Relaxed structures: Li2GeSSe2

In Li2GeSSe2, every Ge atom was replaced by Si or Sn. Each began in the structure of Li2GeSSe2, and the atoms and the lattice relaxed within its symmetry.

Li2GeSSe2 (Imm2), relaxed in LC-ωPBE (our DFT code):
{"group": "Imm2", "cell": {"a": 3.72, "b": 11.879, "c": 5.85}, "sites": [["Ge", "2a", 0, 0, 0.9804], ["Li", "4d", 0, 0.3423, 0.0002], ["S", "2b", 0, 0.5, 0.7187], ["Se", "4d", 0, 0.1617, 0.7759]]}

Li2SiSSe2 (Imm2), relaxed in PBEsol (our DFT code) (doubtful: two programs disagree under PBEsol):
{"group": "Imm2", "cell": {"a": 3.667, "b": 11.781, "c": 5.819}, "sites": [["Li", "4d", 0, 0.3447, 0.0016], ["S", "2b", 0, 0.5, 0.2864], ["Se", "4d", 0, 0.1601, 0.2192], ["Si", "2a", 0, 0, 0.0208]]}

Li2SiSSe2 (Imm2), relaxed in r2SCAN (our DFT code) (doubtful: two programs disagree under PBEsol):
{"group": "Imm2", "cell": {"a": 3.693, "b": 11.88, "c": 5.836}, "sites": [["Li", "4d", 0, 0.3432, 0.0017], ["S", "2b", 0, 0.5, 0.2876], ["Se", "4d", 0, 0.1582, 0.2186], ["Si", "2a", 0, 0, 0.0206]]}

Li2SiSSe2 (Imm2), relaxed in MS0 (VASP):
{"group": "Imm2", "cell": {"a": 3.687, "b": 11.846, "c": 5.798}, "sites": [["Li", "4d", 0, 0.3412, 0.001], ["S", "2b", 0, 0.5, 0.2856], ["Se", "4d", 0, 0.1584, 0.2214], ["Si", "2a", 0, 0, 0.0184]]}

Li2SiSSe2 (Imm2), relaxed in LC-ωPBE (our DFT code):
{"group": "Imm2", "cell": {"a": 3.631, "b": 11.767, "c": 5.822}, "sites": [["Li", "4d", 0, 0.3427, 0.0013], ["S", "2b", 0, 0.5, 0.2906], ["Se", "4d", 0, 0.1579, 0.2177], ["Si", "2a", 0, 0, 0.02]]}

Li2SnSSe2 (Imm2), relaxed in PBEsol (our DFT code):
{"group": "Imm2", "cell": {"a": 3.988, "b": 12.261, "c": 5.838}, "sites": [["Li", "4d", 0, 0.3396, 0.9967], ["S", "2b", 0, 0.5, 0.2518], ["Se", "4d", 0, 0.1708, 0.2436], ["Sn", "2a", 0, 0, 0.0163]]}

Li2SnSSe2 (Imm2), relaxed in r2SCAN (our DFT code):
{"group": "Imm2", "cell": {"a": 4.009, "b": 12.367, "c": 5.881}, "sites": [["Li", "4d", 0, 0.3385, 0.997], ["S", "2b", 0, 0.5, 0.2547], ["Se", "4d", 0, 0.1689, 0.242], ["Sn", "2a", 0, 0, 0.0161]]}

Li2SnSSe2 (Imm2), relaxed in MS0 (VASP):
{"group": "Imm2", "cell": {"a": 4.004, "b": 12.346, "c": 5.832}, "sites": [["Li", "4d", 0, 0.3391, 0.9981], ["S", "2b", 0, 0.5, 0.2505], ["Se", "4d", 0, 0.1697, 0.2437], ["Sn", "2a", 0, 0, 0.0146]]}

Li2SnSSe2 (Imm2), relaxed in LC-ωPBE (our DFT code):
{"group": "Imm2", "cell": {"a": 3.924, "b": 12.233, "c": 5.876}, "sites": [["Li", "4d", 0, 0.3383, 0.9972], ["S", "2b", 0, 0.5, 0.2606], ["Se", "4d", 0, 0.1678, 0.2388], ["Sn", "2a", 0, 0, 0.016]]}

Li2SiSSe2 (Imm2), held on the lattice of Li2GeSSe2, relaxed in HSE06 (our DFT code) (doubtful: two programs disagree under PBEsol):
{"group": "Imm2", "cell": {"a": 3.789, "b": 12.003, "c": 5.868}, "sites": [["Li", "4d", 0, 0.3436, 0.0016], ["S", "2b", 0, 0.5, 0.7063], ["Se", "4d", 0, 0.1572, 0.7817], ["Si", "2a", 0, 0, 0.9785]]}

Li2SiSSe2 (Imm2), held on the lattice of Li2GeSSe2, relaxed in PBEsol (our DFT code) (doubtful: two programs disagree under PBEsol):
{"group": "Imm2", "cell": {"a": 3.781, "b": 11.886, "c": 5.832}, "sites": [["Li", "4d", 0, 0.345, 0.9989], ["S", "2b", 0, 0.5, 0.2908], ["Se", "4d", 0, 0.1592, 0.2194], ["Si", "2a", 0, 0, 0.0212]]}

Li2SiSSe2 (Imm2), held on the lattice of Li2GeSSe2, relaxed in r2SCAN (our DFT code) (doubtful: two programs disagree under PBEsol):
{"group": "Imm2", "cell": {"a": 3.803, "b": 11.994, "c": 5.855}, "sites": [["Li", "4d", 0, 0.3435, 0.9991], ["S", "2b", 0, 0.5, 0.2919], ["Se", "4d", 0, 0.1573, 0.2186], ["Si", "2a", 0, 0, 0.0214]]}

Li2SiSSe2 (Imm2), held on the lattice of Li2GeSSe2, relaxed in MS0 (VASP):
{"group": "Imm2", "cell": {"a": 3.804, "b": 11.935, "c": 5.819}, "sites": [["Li", "4d", 0, 0.3409, 0.001], ["S", "2b", 0, 0.5, 0.7107], ["Se", "4d", 0, 0.1576, 0.7785], ["Si", "2a", 0, 0, 0.9816]]}

Li2SiSSe2 (Imm2), held on the lattice of Li2GeSSe2, relaxed in LC-ωPBE (our DFT code):
{"group": "Imm2", "cell": {"a": 3.719, "b": 11.879, "c": 5.85}, "sites": [["Li", "4d", 0, 0.3427, 0.999], ["S", "2b", 0, 0.5, 0.295], ["Se", "4d", 0, 0.157, 0.2175], ["Si", "2a", 0, 0, 0.0209]]}
